Relaxed structures from a DFT study of interstitial O in a stack of monoclinic HfO2(001) between TiN(111) electrodes

They can include metastable forms and reference structures, such as a clean host or a free molecule. Learned potentials proposed many of the starting structures, and made any amorphous part.

A periodic cell (Hf72N60O145Ti80, net moment 0.4 μB), relaxed in r2SCAN:
357
Lattice="15.3412 0 0 0 10.3626 0 -0.6477 1.15 25.4566" pbc="T T T"
Ti 14.097 2.785 -0.002
Ti 6.387 5.37 0.013
Ti 4.83 7.971 0.013
Ti 9.38 0.093 0.131
Ti 0.265 0.23 0.082
Ti 6.433 0.159 0.085
Ti 1.729 2.726 0.113
Ti 4.856 2.707 0.064
Ti 7.921 2.773 0.103
Ti 9.399 5.303 0.119
Ti 0.236 5.41 0.113
Ti 1.727 7.943 0.12
Ti 7.892 7.942 0.07
N 1.835 1.007 1.142
N 11.011 1.03 1.117
N 14.054 1.063 1.135
N 3.322 3.602 1.14
N 6.373 3.627 1.147
N 12.528 3.668 1.111
N 1.822 6.189 1.122
N 4.833 6.198 1.129
N 11.012 6.21 1.095
N 14.032 6.253 1.144
N 0.218 8.816 1.147
N 12.523 8.837 1.109
N 4.839 1.007 1.157
N 7.915 1.036 1.229
N 0.246 3.625 1.158
N 9.454 3.596 1.2
N 7.911 6.206 1.176
N 3.309 8.781 1.163
N 6.388 8.773 1.174
N 9.46 8.752 1.181
Ti 3.315 1.847 2.338
Ti 12.538 1.884 2.285
Ti 1.809 4.492 2.34
Ti 4.845 4.464 2.304
Ti 11.018 4.497 2.324
Ti 14.036 4.487 2.308
Ti 3.316 7.034 2.313
Ti 12.529 7.062 2.278
Ti 1.8 9.663 2.341
Ti 4.848 9.651 2.341
Ti 11.003 9.666 2.338
Ti 14.036 9.672 2.303
Ti 0.257 1.889 2.385
Ti 6.403 1.895 2.384
Ti 9.444 1.908 2.368
Ti 7.883 4.487 2.371
Ti 6.396 7.047 2.361
Ti 0.235 7.085 2.367
Ti 9.437 7.098 2.356
Ti 7.933 9.644 2.383
N 9.473 0.163 3.604
N 12.518 0.183 3.561
N 1.782 2.735 3.599
N 4.845 2.741 3.585
N 7.926 2.758 3.618
N 11.004 2.768 3.58
N 14.046 2.764 3.565
N 0.247 5.337 3.583
N 3.313 5.333 3.582
N 6.375 5.336 3.592
N 9.466 5.342 3.598
N 12.521 5.364 3.56
N 1.782 7.915 3.596
N 4.847 7.918 3.583
N 7.923 7.924 3.614
N 10.997 7.942 3.581
N 14.038 7.948 3.563
N 0.244 10.513 3.585
N 3.31 10.509 3.591
N 6.383 10.514 3.599
Ti 4.839 0.995 4.826
Ti 7.914 1.033 4.834
Ti 14.057 1.041 4.807
Ti 10.996 1.054 4.847
Ti 0.253 3.629 4.808
Ti 3.303 3.587 4.811
Ti 6.388 3.605 4.83
Ti 12.519 3.614 4.822
Ti 1.764 6.182 4.845
Ti 4.833 6.174 4.809
Ti 7.925 6.217 4.834
Ti 10.99 6.234 4.847
Ti 14.063 6.221 4.804
Ti 0.252 8.809 4.804
Ti 3.301 8.767 4.823
Ti 6.389 8.784 4.829
Ti 12.521 8.797 4.82
Ti 1.768 0.998 4.851
Ti 9.45 3.619 4.861
Ti 9.451 8.798 4.866
N 0.249 1.851 6.024
N 3.317 1.854 6.029
N 6.384 1.86 6.016
N 9.474 1.891 6.02
N 12.487 1.936 6.039
N 1.791 4.435 6.028
N 4.832 4.491 5.999
N 7.905 4.466 6.05
N 10.997 4.496 6.031
N 14.065 4.477 6.001
N 0.246 7.034 6.023
N 3.319 7.035 6.025
N 6.38 7.039 6.013
N 9.477 7.073 6.023
N 12.49 7.117 6.037
N 1.79 9.615 6.033
N 4.832 9.668 5.997
N 10.997 9.676 6.032
N 14.065 9.656 6.001
N 7.905 9.646 6.051
Ti 1.771 2.708 7.144
Ti 14.071 2.715 7.094
Ti 4.887 2.774 7.067
Ti 6.39 5.296 7.126
Ti 9.443 5.376 7.127
Ti 12.6 5.37 7.072
Ti 1.769 7.884 7.143
Ti 14.07 7.895 7.096
Ti 4.886 7.955 7.069
Ti 6.387 10.473 7.124
Ti 9.445 10.558 7.125
Ti 12.601 10.552 7.074
Ti 7.916 2.696 7.193
Ti 0.243 5.251 7.156
Ti 3.333 5.3 7.176
Ti 7.915 7.871 7.195
Ti 0.239 10.433 7.158
Ti 3.336 10.479 7.18
Ti 10.995 2.84 7.264
Ti 10.994 8.018 7.264
O 13.94 1.062 8.437
O 3.341 3.43 8.388
O 13.939 6.244 8.437
O 3.341 8.61 8.388
O 7.919 0.883 8.547
O 6.259 3.535 8.458
O 7.913 6.068 8.548
O 6.262 8.717 8.458
O 0.42 3.535 8.553
O 0.42 8.718 8.554
O 11.203 2.873 9.288
O 11.203 8.054 9.288
Hf 4.232 1.767 9.639
Hf 4.229 6.947 9.639
Hf 9.522 1.87 9.681
Hf 9.521 7.052 9.682
Hf 2.161 4.517 9.807
Hf 2.161 9.697 9.808
Hf 15.008 2.064 9.863
Hf 7.286 4.513 9.938
Hf 12.241 4.471 9.873
Hf 15.008 7.246 9.863
Hf 7.286 9.694 9.939
Hf 12.241 9.651 9.875
O 5.597 0.487 10.315
O 5.596 5.668 10.316
O 10.647 5.554 10.413
O 10.646 10.734 10.414
O 0.567 5.576 10.459
O 0.567 10.757 10.459
O 13.779 3.401 10.831
O 13.779 8.582 10.834
O 8.741 3.334 10.941
O 8.741 8.515 10.943
O 3.541 3.312 10.972
O 3.541 8.492 10.973
O 3.16 0.711 11.182
O 8.291 0.764 11.234
O 13.498 0.829 11.201
O 3.16 5.891 11.186
O 8.29 5.945 11.235
O 13.499 6.011 11.203
O 0.99 3.199 11.392
O 0.991 8.38 11.395
O 6.309 3.541 11.593
O 6.31 8.723 11.596
O 11.481 3.648 11.853
O 11.481 8.829 11.854
Hf 4.729 4.773 12.131
Hf 14.919 4.772 12.133
Hf 4.728 9.954 12.13
Hf 14.918 9.953 12.134
Hf 9.843 4.803 12.217
Hf 9.842 9.984 12.218
Hf 2.433 2.203 12.544
Hf 2.432 7.384 12.547
Hf 7.569 2.226 12.569
Hf 12.682 2.218 12.562
Hf 7.569 7.407 12.572
Hf 12.682 7.399 12.564
O 5.959 0.997 12.941
O 5.96 6.178 12.944
O 0.886 0.889 12.998
O 11.043 1.071 12.957
O 0.886 6.07 13
O 11.043 6.251 12.959
O 4.028 3.309 13.521
O 14.27 3.27 13.495
O 4.028 8.491 13.522
O 14.271 8.451 13.501
O 9.142 3.301 13.568
O 9.144 8.483 13.574
O 3.584 0.67 13.78
O 8.689 0.664 13.821
O 8.69 5.847 13.821
O 13.822 5.801 13.815
O 3.586 5.853 13.785
O 13.822 10.982 13.814
O 1.615 3.024 14.278
O 6.752 2.995 14.347
O 1.615 8.204 14.281
O 6.753 8.175 14.352
O 11.965 2.873 14.491
O 11.965 8.054 14.493
Hf 0.015 1.741 14.763
Hf 5.132 1.765 14.762
Hf 10.258 1.762 14.802
Hf 0.013 6.924 14.767
Hf 5.133 6.947 14.767
Hf 10.258 6.943 14.804
Hf 13.147 4.348 15.216
Hf 2.901 4.369 15.175
Hf 8.022 4.365 15.203
Hf 2.901 9.55 15.177
Hf 8.023 9.545 15.208
Hf 13.148 9.529 15.22
O 11.447 5.455 15.526
O 11.448 10.636 15.525
O 1.283 5.576 15.584
O 6.374 5.553 15.567
O 1.278 10.747 15.58
O 6.376 10.732 15.564
O 14.717 3.243 16.147
O 4.462 3.252 16.136
O 4.463 8.432 16.139
O 9.592 3.254 16.177
O 9.597 8.433 16.189
O 14.72 8.423 16.16
O 4.014 5.895 16.424
O 9.119 5.904 16.418
O 14.248 5.907 16.435
O 4.012 11.077 16.408
O 9.122 11.082 16.413
O 14.251 11.084 16.431
O 2.113 3.613 16.989
O 7.212 3.593 16.997
O 2.119 8.793 17.003
O 7.22 8.777 17.013
O 12.416 3.702 17.127
O 12.417 8.884 17.129
Hf 0.473 4.807 17.407
Hf 5.573 4.784 17.396
Hf 10.694 4.795 17.401
Hf 0.472 9.982 17.412
Hf 5.569 9.963 17.39
Hf 10.69 9.966 17.4
Hf 3.338 2.202 17.808
Hf 8.462 2.198 17.814
Hf 13.605 2.204 17.836
Hf 3.34 7.379 17.822
Hf 8.468 7.378 17.831
Hf 13.603 7.39 17.853
O 11.879 1.109 18.105
O 11.876 6.31 18.105
O 1.687 1.04 18.175
O 6.83 0.975 18.212
O 1.696 6.211 18.197
O 6.828 6.168 18.217
O -0.182 3.327 18.776
O 4.904 3.307 18.763
O 10.025 3.295 18.777
O -0.176 8.508 18.808
O 4.905 8.488 18.765
O 10.029 8.488 18.805
O 9.558 5.825 19
O 4.457 11.031 19.031
O 9.546 10.996 19.003
O 4.463 5.85 19.065
O 14.69 5.851 19.059
O 14.687 11.019 19.06
O 2.552 2.941 19.637
O 7.641 2.958 19.603
O 7.66 8.126 19.65
O 2.555 8.109 19.663
O 12.888 2.809 19.76
O 12.874 8.018 19.785
Hf 6.034 1.737 20.018
Hf 11.16 1.715 19.99
Hf 6.047 6.915 20.039
Hf 11.145 6.921 20.004
Hf 0.896 1.777 20.058
Hf 0.894 6.955 20.072
Hf 8.925 4.342 20.419
Hf 3.742 4.369 20.43
Hf 3.747 9.558 20.417
Hf 8.909 9.556 20.445
Hf 14.029 4.37 20.451
Hf 14.041 9.557 20.483
O 12.316 5.437 20.665
O 12.332 10.609 20.716
O 2.12 5.548 20.814
O 2.13 10.733 20.785
O 7.297 5.557 20.935
O 7.273 10.731 20.947
O 10.564 3.288 21.327
O 0.213 3.226 21.421
O 5.307 3.203 21.372
O 5.33 8.397 21.366
O 10.496 8.451 21.41
O 0.219 8.4 21.482
O 9.96 11.058 21.549
O 9.968 5.897 21.567
O 4.932 5.818 21.724
O -0.248 5.858 21.708
O -0.253 11.049 21.692
O 4.905 11.031 21.653
O 8.125 3.453 22.155
O 2.953 3.652 22.239
O 8.042 8.665 22.286
O 3.007 8.878 22.271
O 13.263 3.849 22.381
O 13.306 9.083 22.511
Hf 6.457 4.558 22.599
Hf 6.373 9.809 22.633
Hf 1.287 4.737 22.72
Hf 11.515 4.82 22.653
Hf 11.477 9.929 22.701
Hf 1.333 9.954 22.745
Hf 14.04 2.047 22.856
Hf 4.042 2.123 22.944
Hf 4.107 7.313 22.928
Hf 14.16 7.288 22.918
Hf 9.709 2.28 22.95
Hf 9.488 7.432 22.974
O 12.093 1.49 23.103
O 12.273 6.63 23.135
O 2.253 1.272 23.329
O 2.475 6.273 23.315
O 5.646 3.12 24.072
O 5.709 8.308 24.085
O -0.126 3.076 24.187
O 7.257 5.588 24.189
O 10.123 5.748 24.205
O 7.232 10.784 24.223
O 10.11 10.935 24.233
O 4.476 10.818 24.275
O 8.721 2.99 24.531
Ti 11.955 6.517 25.239
Ti 11.909 1.325 25.258
Ti 2.639 6.42 25.332
Ti 2.667 1.202 25.358
Ti 10.353 3.975 25.397
Ti 10.345 9.137 25.428
Ti 13.421 9.14 25.413

A periodic cell (Hf72N60O145Ti80, net moment 0.2 μB), relaxed in r2SCAN:
357
Lattice="15.3412 0 0 0 10.3626 0 -0.6477 1.15 25.4566" pbc="T T T"
Ti 4.851 2.798 0.016
Ti 4.858 7.966 0.026
Ti 6.461 0.142 0.088
Ti 9.401 0.087 0.14
Ti 0.286 0.224 0.077
Ti 1.736 2.727 0.112
Ti 7.965 2.797 0.103
Ti 6.488 5.34 0.058
Ti 9.447 5.334 0.126
Ti 0.243 5.401 0.104
Ti 1.744 7.938 0.108
Ti 7.908 7.942 0.083
N 1.857 1.005 1.137
N 4.867 1.013 1.135
N 11.032 1.014 1.135
N 14.079 1.051 1.135
N 3.336 3.607 1.149
N 12.555 3.647 1.125
N 1.835 6.188 1.102
N 4.857 6.193 1.119
N 11.033 6.2 1.11
N 14.041 6.24 1.135
N 0.237 8.809 1.141
N 12.535 8.825 1.106
N 7.934 1.039 1.226
N 0.258 3.619 1.16
N 6.405 3.617 1.17
N 9.502 3.593 1.178
N 7.956 6.21 1.201
N 9.483 8.748 1.187
N 3.325 8.774 1.151
N 6.408 8.772 1.178
Ti 3.345 1.845 2.324
Ti 12.562 1.878 2.289
Ti 1.833 4.495 2.332
Ti 4.868 4.474 2.313
Ti 11.039 4.476 2.317
Ti 14.056 4.479 2.313
Ti 3.323 7.031 2.317
Ti 12.542 7.052 2.275
Ti 4.868 9.635 2.329
Ti 1.822 9.662 2.333
Ti 11.032 9.66 2.346
Ti 14.056 9.66 2.3
Ti 0.28 1.883 2.386
Ti 6.417 1.892 2.369
Ti 9.459 1.902 2.377
Ti 7.945 4.485 2.392
Ti 0.26 7.074 2.36
Ti 6.433 7.062 2.375
Ti 9.47 7.072 2.35
Ti 7.937 9.641 2.395
N 12.539 0.172 3.565
N 1.804 2.732 3.595
N 4.863 2.739 3.582
N 7.946 2.753 3.62
N 11.024 2.757 3.587
N 14.066 2.756 3.567
N 0.265 5.333 3.582
N 3.33 5.332 3.58
N 6.404 5.334 3.595
N 9.494 5.335 3.61
N 12.541 5.357 3.562
N 1.8 7.911 3.59
N 4.867 7.913 3.582
N 7.95 7.922 3.623
N 11.021 7.938 3.59
N 14.06 7.941 3.56
N 0.264 10.508 3.581
N 3.331 10.509 3.582
N 6.401 10.516 3.596
N 9.492 10.517 3.611
Ti 1.787 0.994 4.849
Ti 4.859 0.992 4.82
Ti 7.94 1.034 4.836
Ti 14.076 1.031 4.807
Ti 0.273 3.626 4.804
Ti 3.32 3.584 4.807
Ti 6.408 3.6 4.827
Ti 12.54 3.609 4.827
Ti 1.782 6.177 4.846
Ti 4.854 6.172 4.807
Ti 7.939 6.216 4.842
Ti 11.011 6.228 4.849
Ti 14.082 6.219 4.804
Ti 0.274 8.804 4.797
Ti 3.324 8.765 4.815
Ti 6.406 8.784 4.834
Ti 12.543 8.79 4.824
Ti 11.015 1.046 4.852
Ti 9.473 3.614 4.87
Ti 9.47 8.794 4.87
N 0.267 1.848 6.021
N 3.336 1.851 6.024
N 6.401 1.856 6.017
N 9.495 1.885 6.025
N 12.507 1.929 6.042
N 1.809 4.431 6.027
N 4.85 4.488 5.995
N 11.018 4.488 6.036
N 14.085 4.472 6
N 0.266 7.03 6.021
N 3.336 7.033 6.023
N 6.398 7.037 6.017
N 9.496 7.067 6.026
N 12.508 7.11 6.04
N 1.81 9.611 6.026
N 4.847 9.667 5.997
N 11.017 9.669 6.035
N 14.088 9.65 6
N 7.924 4.463 6.054
N 7.924 9.644 6.055
Ti 1.79 2.706 7.141
Ti 14.092 2.71 7.093
Ti 4.902 2.772 7.066
Ti 6.406 5.29 7.128
Ti 9.463 5.371 7.134
Ti 12.619 5.363 7.074
Ti 1.785 7.886 7.14
Ti 14.091 7.891 7.094
Ti 4.904 7.951 7.067
Ti 6.403 10.47 7.123
Ti 12.62 10.545 7.077
Ti 9.461 10.554 7.135
Ti 7.93 2.69 7.196
Ti 0.259 5.246 7.153
Ti 3.35 5.297 7.176
Ti 7.935 7.868 7.198
Ti 0.259 10.429 7.156
Ti 3.349 10.477 7.178
Ti 11.012 2.831 7.27
Ti 11.013 8.015 7.272
O 13.961 1.059 8.433
O 3.355 3.43 8.388
O 13.959 6.241 8.433
O 3.356 8.611 8.387
O 6.27 3.534 8.459
O 6.274 8.718 8.456
O 7.927 0.881 8.552
O 0.433 3.529 8.553
O 7.925 6.064 8.552
O 0.432 8.711 8.554
O 11.209 2.868 9.296
O 11.209 8.048 9.297
Hf 4.232 1.767 9.639
Hf 4.229 6.947 9.639
Hf 9.522 1.874 9.688
Hf 9.521 7.056 9.689
Hf 2.161 4.517 9.804
Hf 2.161 9.698 9.805
Hf 15.009 2.067 9.866
Hf 7.285 4.516 9.943
Hf 12.238 4.473 9.875
Hf 15.008 7.249 9.867
Hf 7.285 9.696 9.944
Hf 12.238 9.653 9.877
O 5.596 0.487 10.318
O 5.595 5.67 10.319
O 10.637 5.546 10.413
O 10.636 10.726 10.411
O 0.566 5.576 10.457
O 0.566 10.757 10.458
O 13.776 3.401 10.83
O 13.776 8.582 10.835
O 8.738 3.336 10.945
O 8.738 8.516 10.949
O 3.536 3.311 10.972
O 3.536 8.492 10.973
O 3.157 0.712 11.182
O 8.286 0.767 11.239
O 13.493 0.83 11.197
O 3.156 5.892 11.184
O 8.286 5.948 11.242
O 13.493 6.012 11.199
O 0.987 3.201 11.393
O 0.986 8.382 11.395
O 6.305 3.543 11.595
O 6.306 8.724 11.598
O 11.48 3.655 11.862
O 11.479 8.835 11.864
Hf 4.723 4.774 12.132
Hf 14.912 4.772 12.131
Hf 4.722 9.954 12.132
Hf 14.912 9.953 12.132
Hf 9.837 4.805 12.223
Hf 9.836 9.985 12.223
Hf 2.427 2.202 12.545
Hf 2.425 7.383 12.547
Hf 7.562 2.227 12.573
Hf 12.676 2.218 12.563
Hf 7.562 7.408 12.577
Hf 12.675 7.399 12.566
O 5.951 0.999 12.945
O 5.952 6.179 12.947
O 0.877 0.892 12.996
O 11.03 1.079 12.954
O 0.876 6.073 12.998
O 11.031 6.258 12.96
O 4.019 3.311 13.521
O 14.262 3.272 13.494
O 4.018 8.493 13.523
O 14.262 8.453 13.5
O 9.133 3.304 13.572
O 9.135 8.486 13.579
O 3.574 0.672 13.78
O 8.679 0.666 13.825
O 8.682 5.85 13.831
O 13.811 5.802 13.811
O 3.575 5.854 13.783
O 13.811 10.983 13.81
O 1.607 3.022 14.28
O 1.607 8.203 14.283
O 6.742 2.998 14.35
O 6.743 8.178 14.356
O 11.96 2.868 14.497
O 11.96 8.048 14.499
Hf 0.002 1.744 14.762
Hf 5.122 1.768 14.764
Hf 10.247 1.765 14.806
Hf 0 6.928 14.765
Hf 10.247 6.946 14.812
Hf 5.121 6.95 14.767
Hf 2.888 4.372 15.175
Hf 8.011 4.367 15.209
Hf 13.133 4.351 15.216
Hf 8.012 9.548 15.213
Hf 13.134 9.532 15.219
Hf 2.887 9.553 15.178
O 11.429 5.452 15.527
O 11.429 10.63 15.52
O 1.264 5.572 15.577
O 6.364 5.559 15.572
O 1.261 10.746 15.577
O 6.363 10.734 15.568
O 14.702 3.244 16.145
O 4.448 3.254 16.136
O 4.449 8.434 16.14
O 9.579 3.256 16.18
O 9.582 8.434 16.193
O 14.706 8.426 16.16
O 3.998 5.899 16.415
O 9.107 5.906 16.436
O 14.229 5.911 16.43
O 3.998 11.08 16.406
O 9.108 11.085 16.417
O 14.233 11.087 16.427
O 2.103 3.623 16.996
O 7.196 3.595 17
O 2.105 8.803 17.006
O 7.207 8.778 17.018
O 12.405 3.712 17.132
O 12.404 8.892 17.132
Hf 0.455 4.81 17.404
Hf 5.556 4.788 17.395
Hf 10.681 4.798 17.412
Hf 0.452 9.982 17.41
Hf 5.552 9.963 17.392
Hf 10.671 9.966 17.404
Hf 3.321 2.202 17.808
Hf 8.447 2.202 17.818
Hf 13.585 2.204 17.834
Hf 3.319 7.378 17.82
Hf 8.452 7.383 17.844
Hf 13.58 7.39 17.852
O 11.852 1.12 18.096
O 11.847 6.324 18.11
O 1.664 1.049 18.166
O 6.814 0.977 18.217
O 1.665 6.227 18.181
O 6.814 6.165 18.226
O -0.2 3.328 18.773
O 4.888 3.31 18.763
O 10.006 3.303 18.778
O -0.199 8.509 18.808
O 4.887 8.487 18.769
O 10.007 8.495 18.809
O 4.436 5.85 19.042
O 9.546 5.834 19.039
O 4.437 11.029 19.024
O 9.523 11.003 19.007
O 14.667 5.852 19.05
O 14.665 11.019 19.055
O 2.546 2.923 19.65
O 7.626 2.962 19.61
O 2.538 8.099 19.667
O 7.635 8.133 19.658
O 12.869 2.806 19.758
O 12.852 8.014 19.787
Hf 6.01 1.743 20.015
Hf 11.14 1.715 19.991
Hf 0.875 1.779 20.05
Hf 6.016 6.918 20.038
Hf 11.127 6.924 20.029
Hf 0.865 6.959 20.073
Hf 8.905 4.347 20.43
Hf 3.722 4.377 20.425
Hf 14.01 4.371 20.44
Hf 3.723 9.556 20.416
Hf 8.869 9.575 20.449
Hf 14.019 9.554 20.481
O 12.295 5.44 20.661
O 12.303 10.598 20.7
O 2.076 5.521 20.778
O 2.094 10.72 20.773
O 7.289 5.57 20.943
O 7.232 10.742 20.963
O 10.54 3.286 21.322
O 0.198 3.224 21.414
O 5.293 3.213 21.372
O 5.289 8.397 21.38
O 10.451 8.455 21.409
O 0.186 8.398 21.483
O 4.864 11.047 21.636
O 9.937 11.062 21.553
O 4.919 5.833 21.657
O -0.293 5.858 21.695
O 9.943 5.877 21.657
O -0.276 11.046 21.688
O 8.086 3.457 22.165
O 2.953 3.693 22.264
O 7.984 8.693 22.293
O 2.982 8.881 22.271
O 13.262 3.842 22.371
O 13.273 9.069 22.507
Hf 6.444 4.564 22.598
Hf 1.252 4.755 22.711
Hf 11.52 4.778 22.68
Hf 6.304 9.831 22.658
Hf 11.448 9.929 22.698
Hf 1.312 9.962 22.731
Hf 14.04 2.044 22.86
Hf 4.042 2.145 22.941
Hf 4.055 7.287 22.928
Hf 14.08 7.262 22.912
Hf 9.401 7.453 22.947
Hf 9.685 2.293 22.951
O 12.103 1.477 23.096
O 2.296 6.387 23.245
O 12.175 6.617 23.162
O 2.264 1.269 23.322
O 5.668 3.119 24.07
O 5.661 8.281 24.088
O -0.118 3.076 24.188
O 7.302 5.612 24.159
O 4.521 10.814 24.241
O 7.243 10.768 24.232
O 10.121 10.935 24.239
O 4.46 5.667 24.306
O 8.718 2.961 24.544
Ti 11.93 1.306 25.252
Ti 2.625 6.383 25.303
Ti 11.929 6.499 25.272
Ti 2.697 1.217 25.361
Ti 10.39 3.897 25.424
Ti 10.353 9.108 25.411
Ti 13.437 9.134 25.402
Ti 13.459 3.923 25.451
